Relaxed structures: P63/mmc C(0001) on P4mm BaTiO3(100)

15 cells of C(0001) on 5 of BaTiO3(100), with [2-750] along [02-1]; the film is strained by +3.9% and −1.4% in the plane and +0.4% along its normal. The learned potential PET-MAD placed the film on the substrate, for up to three pairs of terminations. DFT then relaxed up to 6 Å on each side of the interface, with the rest of the substrate held and the rest of the film rigid, and the same atoms of each slab alone.

The interface (Ba25C120O75Ti25), relaxed in r2SCAN+rVV10:
245
Lattice="-7.9523 4.0379 0 -3.9762 -8.0758 0 0 0 44.8" pbc="T T F"
O -3.88 -6.147 6.609
O -9.894 -4.188 6.631
O -5.917 -4.189 6.631
O -7.856 -2.109 6.609
O -3.88 -2.109 6.609
O -9.893 -0.151 6.631
O -5.917 -0.151 6.631
O -1.941 -0.151 6.631
O -7.856 1.929 6.609
O -3.88 1.929 6.609
Ti -6.04 -5.98 6.741
Ti -10.016 -1.942 6.741
Ti -6.04 -1.942 6.741
Ti -2.064 -1.942 6.741
Ti -6.04 2.096 6.741
Ba -7.971 -4.029 8.542
Ba -3.995 -4.029 8.542
Ba -7.971 0.009 8.542
Ba -3.995 0.009 8.542
Ba -0.019 0.009 8.542
O -5.942 -6.109 8.621
O -9.918 -2.072 8.621
O -5.942 -2.072 8.621
O -1.966 -2.072 8.621
O -5.942 1.966 8.621
O -3.928 -6.114 10.609
Ti -6.033 -5.975 10.627
O -9.921 -4.141 10.611
O -5.945 -4.141 10.611
O -7.904 -2.076 10.609
O -3.928 -2.076 10.609
Ti -10.009 -1.937 10.627
Ti -6.033 -1.937 10.627
Ti -2.057 -1.937 10.627
O -9.921 -0.103 10.611
O -5.945 -0.103 10.611
O -1.969 -0.103 10.611
O -7.904 1.962 10.609
O -3.928 1.962 10.609
Ti -6.033 2.101 10.627
Ba -3.976 -8.063 12.595
O -5.964 -6.101 12.595
Ba -7.952 -4.025 12.595
Ba -3.976 -4.025 12.595
O -9.94 -2.064 12.595
O -5.964 -2.063 12.595
O -1.988 -2.063 12.595
Ba -7.952 0.013 12.595
Ba -3.976 0.013 12.595
O -5.964 1.974 12.595
O -3.976 -6.101 14.583
Ti -5.964 -5.989 14.583
O -9.94 -4.123 14.583
O -5.964 -4.123 14.583
O -7.952 -2.064 14.583
O -3.976 -2.063 14.583
Ti -9.94 -1.951 14.583
Ti -5.964 -1.951 14.583
Ti -1.988 -1.951 14.583
O -9.94 -0.085 14.583
O -5.964 -0.085 14.583
O -1.988 -0.085 14.583
O -7.952 1.974 14.583
O -3.976 1.974 14.583
Ti -5.964 2.087 14.583
Ba -3.976 -8.063 16.571
O -5.964 -6.101 16.571
Ba -7.952 -4.025 16.571
Ba -3.976 -4.025 16.571
O -9.94 -2.064 16.571
O -5.964 -2.063 16.571
O -1.988 -2.063 16.571
Ba -7.952 0.013 16.571
Ba -3.976 0.013 16.571
O -5.964 1.974 16.571
O -3.976 -6.101 18.559
Ti -5.964 -5.989 18.559
O -9.94 -4.123 18.559
O -5.964 -4.123 18.559
O -7.952 -2.064 18.559
O -3.976 -2.063 18.559
Ti -9.94 -1.951 18.559
Ti -5.964 -1.951 18.559
Ti -1.988 -1.951 18.559
O -9.94 -0.085 18.559
O -5.964 -0.085 18.559
O -1.988 -0.085 18.559
O -7.952 1.974 18.559
O -3.976 1.974 18.559
Ti -5.964 2.087 18.559
Ba -3.977 -8.067 20.533
O -5.966 -6.103 20.513
Ba -7.954 -4.03 20.533
Ba -3.978 -4.029 20.534
O -9.941 -2.065 20.512
O -5.965 -2.064 20.513
O -1.988 -2.064 20.513
Ba -7.954 0.009 20.533
Ba -3.979 0.009 20.533
O -5.965 1.974 20.513
O -3.977 -6.094 22.552
Ti -5.969 -6.005 22.595
O -9.942 -4.104 22.564
O -5.967 -4.106 22.562
O -7.954 -2.058 22.552
O -3.977 -2.056 22.552
Ti -9.944 -1.966 22.597
Ti -5.971 -1.965 22.596
Ti -1.991 -1.962 22.594
O -9.941 -0.066 22.562
O -5.97 -0.067 22.565
O -1.989 -0.065 22.559
O -7.953 1.983 22.552
O -3.978 1.979 22.555
Ti -5.971 2.074 22.6
Ba -3.982 -8.051 24.471
O -5.966 -6.106 24.462
Ba -7.952 -4.025 24.462
Ba -3.979 -4.02 24.457
O -9.943 -2.063 24.462
O -5.967 -2.068 24.462
O -1.989 -2.06 24.46
Ba -7.963 0.02 24.465
Ba -3.981 0.01 24.462
O -5.969 1.974 24.466
C -5.09 -6.599 27.749
C -3.757 -6.141 27.743
C -2.162 -4.258 27.75
C -1.911 -2.826 27.748
C -2.962 -1.837 27.744
C -2.707 -0.407 27.747
C -1.373 0.046 27.749
C -7.474 -6.057 27.759
C -6.139 -5.606 27.754
C -8.528 -5.069 27.766
C -3.498 -4.709 27.751
C -10.916 -4.53 27.761
C -5.886 -4.175 27.752
C -4.552 -3.72 27.758
C -8.274 -3.635 27.771
C -6.938 -3.186 27.764
C -10.66 -3.097 27.756
C -9.325 -2.646 27.759
C -4.298 -2.286 27.754
C -6.683 -1.756 27.763
C -5.351 -1.297 27.76
C -9.068 -1.216 27.762
C -7.732 -0.764 27.769
C -5.093 0.136 27.764
C -3.755 0.587 27.763
C -7.475 0.67 27.767
C -6.142 1.128 27.764
C -8.527 1.66 27.751
C -5.887 2.558 27.767
C -8.275 3.092 27.754
C -3.89 -7.603 31.047
C -4.941 -6.614 31.049
C -4.685 -5.182 31.049
C -3.35 -4.73 31.049
C -5.483 -2.759 31.05
C -1.762 -2.842 31.049
C -1.509 -1.41 31.049
C -8.918 -1.227 31.049
C -2.56 -0.417 31.049
C -4.944 0.118 31.05
C -7.327 -6.07 31.051
C -7.072 -4.639 31.051
C -5.736 -4.192 31.051
C -9.456 -4.106 31.052
C -8.124 -3.651 31.051
C -3.095 -3.298 31.052
C -10.508 -3.117 31.051
C -4.148 -2.309 31.051
C -7.867 -2.22 31.052
C -6.533 -1.767 31.053
C -10.252 -1.684 31.051
C -3.894 -0.876 31.051
C -6.279 -0.335 31.051
C -8.665 0.205 31.052
C -7.33 0.657 31.052
C -2.301 1.014 31.052
C -4.684 1.55 31.052
C -7.072 2.09 31.052
C -5.736 2.539 31.051
C -8.125 3.079 31.051
C -5.049 -6.755 34.371
C -3.717 -6.303 34.371
C -7.435 -6.217 34.371
C -6.103 -5.765 34.371
C -8.489 -5.227 34.371
C -3.459 -4.871 34.371
C -5.845 -4.332 34.371
C -4.513 -3.881 34.371
C -8.23 -3.794 34.371
C -10.616 -3.256 34.371
C -6.898 -3.342 34.371
C -1.869 -2.987 34.371
C -9.284 -2.804 34.371
C -4.254 -2.448 34.371
C -2.922 -1.996 34.371
C -6.64 -1.91 34.371
C -5.308 -1.458 34.371
C -9.026 -1.371 34.371
C -7.694 -0.92 34.371
C -2.664 -0.564 34.371
C -10.079 -0.381 34.371
C -1.332 -0.112 34.371
C -5.049 -0.025 34.371
C -3.717 0.426 34.371
C -7.435 0.513 34.371
C -6.103 0.965 34.371
C -8.489 1.503 34.371
C -5.845 2.397 34.371
C -8.23 2.936 34.371
C -6.898 3.388 34.371
C -4.066 -7.774 37.916
C -5.12 -6.784 37.916
C -7.506 -6.246 37.916
C -4.862 -5.352 37.916
C -3.529 -4.9 37.916
C -7.247 -4.813 37.916
C -5.915 -4.361 37.916
C -9.633 -4.275 37.916
C -8.301 -3.823 37.916
C -3.271 -3.467 37.916
C -10.686 -3.285 37.916
C -1.939 -3.015 37.916
C -5.657 -2.929 37.916
C -4.324 -2.477 37.916
C -8.043 -2.391 37.916
C -10.428 -1.852 37.916
C -6.71 -1.939 37.916
C -1.681 -1.583 37.916
C -9.096 -1.4 37.916
C -4.066 -1.045 37.916
C -2.734 -0.593 37.916
C -6.452 -0.506 37.916
C -5.12 -0.054 37.916
C -8.838 0.032 37.916
C -7.506 0.484 37.916
C -2.476 0.84 37.916
C -4.862 1.378 37.916
C -7.247 1.916 37.916
C -5.915 2.368 37.916
C -8.301 2.907 37.916

The strained slab of P63/mmc C(0001) alone (C120), relaxed in r2SCAN+rVV10:
120
Lattice="-7.9523 4.0379 0 -3.9762 -8.0758 0 0 0 24" pbc="T T F"
C -5.007 -6.672 7.047
C -3.669 -6.217 7.048
C -7.391 -6.136 7.048
C -6.054 -5.679 7.049
C -8.438 -5.144 7.049
C -3.414 -4.785 7.05
C -5.801 -4.247 7.047
C -4.463 -3.795 7.048
C -8.186 -3.711 7.048
C -6.849 -3.255 7.048
C -10.573 -3.171 7.047
C -1.824 -2.899 7.049
C -9.234 -2.72 7.047
C -4.209 -2.364 7.047
C -2.872 -1.909 7.046
C -6.598 -1.823 7.049
C -5.259 -1.375 7.048
C -8.983 -1.286 7.048
C -7.646 -0.834 7.048
C -2.62 -0.478 7.049
C -10.029 -0.293 7.049
C -1.282 -0.029 7.049
C -5.007 0.057 7.05
C -3.67 0.509 7.05
C -7.389 0.596 7.048
C -6.053 1.05 7.047
C -8.437 1.585 7.047
C -5.801 2.483 7.049
C -8.188 3.017 7.05
C -6.851 3.473 7.05
C -3.901 -7.559 10.398
C -4.951 -6.568 10.398
C -7.339 -6.031 10.396
C -4.698 -5.135 10.4
C -3.361 -4.685 10.397
C -7.085 -4.6 10.399
C -9.47 -4.062 10.398
C -5.75 -4.147 10.398
C -8.134 -3.608 10.398
C -3.111 -3.253 10.398
C -10.517 -3.068 10.397
C -1.774 -2.801 10.4
C -5.497 -2.715 10.399
C -4.161 -2.262 10.399
C -7.877 -2.176 10.398
C -6.543 -1.719 10.398
C -10.264 -1.637 10.397
C -1.519 -1.37 10.396
C -8.928 -1.188 10.4
C -3.903 -0.83 10.397
C -2.566 -0.377 10.398
C -6.289 -0.287 10.393
C -8.678 0.245 10.397
C -4.952 0.161 10.399
C -7.341 0.702 10.399
C -2.312 1.055 10.396
C -4.698 1.592 10.397
C -7.087 2.135 10.396
C -5.748 2.581 10.399
C -8.138 3.124 10.4
C -4.946 -6.609 13.755
C -3.614 -6.157 13.755
C -7.331 -6.071 13.755
C -5.999 -5.619 13.755
C -8.385 -5.08 13.755
C -3.355 -4.724 13.755
C -10.771 -4.542 13.755
C -5.741 -4.186 13.755
C -4.409 -3.734 13.755
C -8.127 -3.648 13.755
C -6.795 -3.196 13.755
C -10.512 -3.109 13.755
C -1.765 -2.84 13.755
C -9.18 -2.658 13.755
C -4.15 -2.302 13.755
C -6.536 -1.763 13.755
C -2.818 -1.85 13.755
C -5.204 -1.312 13.755
C -8.922 -1.225 13.755
C -7.59 -0.773 13.755
C -2.56 -0.417 13.755
C -9.975 -0.235 13.755
C -1.228 0.034 13.755
C -4.946 0.121 13.755
C -3.614 0.573 13.755
C -7.331 0.659 13.755
C -5.999 1.111 13.755
C -8.385 1.65 13.755
C -5.741 2.544 13.755
C -8.127 3.082 13.755
C -3.963 -7.628 17.301
C -5.016 -6.638 17.301
C -7.402 -6.099 17.301
C -4.758 -5.205 17.301
C -3.425 -4.753 17.301
C -7.143 -4.667 17.301
C -5.811 -4.215 17.301
C -9.529 -4.129 17.301
C -8.197 -3.677 17.301
C -3.167 -3.321 17.301
C -10.583 -3.138 17.301
C -1.835 -2.869 17.301
C -5.553 -2.783 17.301
C -4.221 -2.331 17.301
C -7.939 -2.244 17.301
C -6.606 -1.792 17.301
C -10.324 -1.706 17.301
C -1.577 -1.437 17.301
C -8.992 -1.254 17.301
C -3.962 -0.898 17.301
C -6.348 -0.36 17.301
C -2.63 -0.446 17.301
C -5.016 0.092 17.301
C -8.734 0.178 17.301
C -7.402 0.63 17.301
C -2.372 0.986 17.301
C -4.758 1.524 17.301
C -7.143 2.063 17.301
C -5.811 2.515 17.301
C -8.197 3.053 17.301

The interface (Ba25C120O75Ti25), relaxed in r2SCAN+rVV10:
245
Lattice="-7.9523 4.0379 0 -3.9762 -8.0758 0 0 0 44.8" pbc="T T F"
Ba -3.967 -8.055 6.71
O -5.971 -6.108 6.665
Ba -7.943 -4.018 6.71
Ba -3.967 -4.018 6.71
O -9.947 -2.07 6.665
O -5.971 -2.07 6.665
O -1.995 -2.07 6.665
Ba -7.943 0.02 6.71
Ba -3.966 0.02 6.71
O -5.971 1.968 6.665
O -3.985 -6.096 8.575
Ti -5.949 -6.001 8.558
O -9.943 -4.107 8.568
O -5.966 -4.107 8.568
O -7.961 -2.058 8.575
O -3.985 -2.058 8.575
Ti -9.925 -1.964 8.558
Ti -5.949 -1.964 8.558
Ti -1.972 -1.964 8.558
O -9.943 -0.069 8.568
O -5.966 -0.069 8.568
O -1.99 -0.069 8.568
O -7.961 1.98 8.575
O -3.985 1.98 8.575
Ti -5.949 2.074 8.558
Ba -3.973 -8.062 10.615
O -5.966 -6.103 10.605
Ba -7.949 -4.024 10.615
Ba -3.973 -4.024 10.615
O -9.943 -2.065 10.605
O -5.966 -2.065 10.605
O -1.99 -2.065 10.605
Ba -7.949 0.014 10.615
Ba -3.973 0.014 10.615
O -5.966 1.973 10.605
O -3.976 -6.101 12.575
Ti -5.964 -5.989 12.575
O -9.94 -4.123 12.575
O -5.964 -4.123 12.575
O -7.952 -2.064 12.575
O -3.976 -2.063 12.575
Ti -9.94 -1.951 12.575
Ti -5.964 -1.951 12.575
Ti -1.988 -1.951 12.575
O -9.94 -0.085 12.575
O -5.964 -0.085 12.575
O -1.988 -0.085 12.575
O -7.952 1.974 12.575
O -3.976 1.974 12.575
Ti -5.964 2.087 12.575
Ba -3.976 -8.063 14.564
O -5.964 -6.101 14.564
Ba -7.952 -4.025 14.564
Ba -3.976 -4.025 14.564
O -9.94 -2.064 14.564
O -5.964 -2.063 14.564
O -1.988 -2.063 14.564
Ba -7.952 0.013 14.564
Ba -3.976 0.013 14.564
O -5.964 1.974 14.564
O -3.976 -6.101 16.552
Ti -5.964 -5.989 16.552
O -9.94 -4.123 16.552
O -5.964 -4.123 16.552
O -7.952 -2.064 16.552
O -3.976 -2.063 16.552
Ti -9.94 -1.951 16.552
Ti -5.964 -1.951 16.552
Ti -1.988 -1.951 16.552
O -9.94 -0.085 16.552
O -5.964 -0.085 16.552
O -1.988 -0.085 16.552
O -7.952 1.974 16.552
O -3.976 1.974 16.552
Ti -5.964 2.087 16.552
Ba -3.976 -8.063 18.54
O -5.964 -6.101 18.54
Ba -7.952 -4.025 18.54
Ba -3.976 -4.025 18.54
O -9.94 -2.064 18.54
O -5.964 -2.063 18.54
O -1.988 -2.063 18.54
Ba -7.952 0.013 18.54
Ba -3.976 0.013 18.54
O -5.964 1.974 18.54
O -4.02 -6.111 20.527
Ti -5.899 -5.974 20.512
O -9.958 -4.138 20.526
O -5.983 -4.138 20.525
O -7.997 -2.073 20.526
O -4.022 -2.074 20.528
Ti -9.875 -1.936 20.51
Ti -5.9 -1.937 20.511
Ti -1.922 -1.937 20.511
O -9.958 -0.1 20.524
O -5.982 -0.101 20.525
O -2.006 -0.101 20.525
O -7.996 1.964 20.526
O -4.021 1.964 20.526
Ti -5.898 2.102 20.509
O -5.987 -6.111 22.52
O -9.96 -2.069 22.521
O -5.992 -2.073 22.525
O -2.009 -2.073 22.521
O -5.987 1.963 22.519
Ba -11.911 -4.031 22.599
Ba -7.934 -4.03 22.606
Ba -3.963 -4.03 22.602
Ba -7.936 0.005 22.601
Ba -3.957 0.003 22.6
Ti -5.891 -5.986 24.399
Ti -9.875 -1.936 24.396
Ti -5.891 -1.938 24.403
Ti -1.909 -1.945 24.399
Ti -5.888 2.096 24.39
O -4.055 -6.145 24.503
O -9.983 -4.187 24.489
O -6.01 -4.196 24.506
O -8.045 -2.107 24.526
O -4.067 -2.112 24.508
O -9.984 -0.137 24.494
O -6.005 -0.146 24.499
O -2.031 -0.149 24.496
O -8.036 1.932 24.512
O -4.061 1.924 24.504
C -6.303 -6.253 27.537
C -4.961 -5.803 27.544
C -4.71 -4.371 27.546
C -3.376 -3.918 27.549
C -3.123 -2.487 27.544
C -1.783 -2.034 27.539
C -2.579 0.388 27.55
C -3.916 -6.797 27.555
C -7.352 -5.26 27.563
C -9.736 -4.724 27.587
C -7.096 -3.832 27.575
C -5.759 -3.38 27.558
C -9.479 -3.293 27.581
C -8.143 -2.841 27.59
C -10.531 -2.304 27.559
C -5.506 -1.946 27.553
C -4.167 -1.492 27.553
C -7.892 -1.409 27.591
C -6.557 -0.955 27.579
C -10.278 -0.87 27.559
C -1.529 -0.6 27.552
C -8.94 -0.419 27.578
C -0.192 -0.15 27.561
C -3.916 -0.063 27.559
C -6.301 0.477 27.585
C -4.965 0.929 27.577
C -8.687 1.01 27.567
C -7.351 1.464 27.584
C -4.712 2.361 27.581
C -7.096 2.896 27.578
C -5.295 -7.341 30.88
C -5.036 -5.909 30.88
C -3.701 -5.456 30.88
C -7.422 -5.369 30.882
C -6.086 -4.918 30.881
C -9.813 -4.832 30.884
C -8.476 -4.383 30.884
C -3.445 -4.025 30.88
C -10.864 -3.842 30.883
C -2.11 -3.571 30.881
C -5.834 -3.486 30.881
C -8.22 -2.951 30.883
C -4.498 -3.036 30.88
C -6.886 -2.496 30.882
C -10.605 -2.411 30.882
C -1.859 -2.138 30.88
C -9.269 -1.958 30.883
C -4.246 -1.604 30.88
C -6.63 -1.064 30.883
C -2.911 -1.149 30.879
C -5.295 -0.611 30.882
C -9.014 -0.526 30.883
C -0.27 -0.258 30.882
C -7.679 -0.072 30.885
C -2.654 0.282 30.879
C -5.037 0.82 30.883
C -3.703 1.275 30.881
C -7.422 1.359 30.882
C -6.086 1.811 30.883
C -8.474 2.348 30.881
C -3.859 -6.703 34.209
C -6.245 -6.164 34.209
C -4.912 -5.712 34.209
C -8.63 -5.626 34.209
C -7.298 -5.174 34.209
C -9.684 -4.636 34.209
C -4.654 -4.28 34.209
C -3.322 -3.828 34.209
C -7.04 -3.741 34.209
C -5.708 -3.29 34.209
C -9.425 -3.203 34.209
C -8.093 -2.751 34.209
C -3.064 -2.396 34.209
C -10.479 -2.213 34.209
C -5.449 -1.857 34.209
C -1.732 -1.944 34.209
C -4.117 -1.405 34.209
C -7.835 -1.319 34.209
C -6.503 -0.867 34.209
C -10.221 -0.78 34.209
C -1.473 -0.511 34.209
C -8.889 -0.329 34.209
C -0.141 -0.059 34.209
C -3.859 0.027 34.209
C -2.527 0.479 34.209
C -6.245 0.566 34.209
C -4.912 1.017 34.209
C -8.63 1.104 34.209
C -7.298 1.556 34.209
C -7.04 2.988 34.209
C -5.1 -7.116 37.754
C -4.842 -5.684 37.754
C -3.51 -5.232 37.754
C -7.228 -5.145 37.754
C -5.896 -4.693 37.754
C -9.614 -4.607 37.754
C -8.281 -4.155 37.754
C -3.252 -3.799 37.754
C -10.667 -3.616 37.754
C -5.637 -3.261 37.754
C -1.919 -3.347 37.754
C -4.305 -2.809 37.754
C -8.023 -2.722 37.754
C -6.691 -2.27 37.754
C -10.409 -2.184 37.754
C -1.661 -1.915 37.754
C -9.076 -1.732 37.754
C -4.047 -1.376 37.754
C -2.715 -0.924 37.754
C -6.433 -0.838 37.754
C -5.1 -0.386 37.754
C -8.818 -0.3 37.754
C -0.071 -0.03 37.754
C -7.486 0.152 37.754
C -2.456 0.508 37.754
C -4.842 1.046 37.754
C -3.51 1.498 37.754
C -7.228 1.585 37.754
C -5.896 2.037 37.754
C -8.281 2.575 37.754
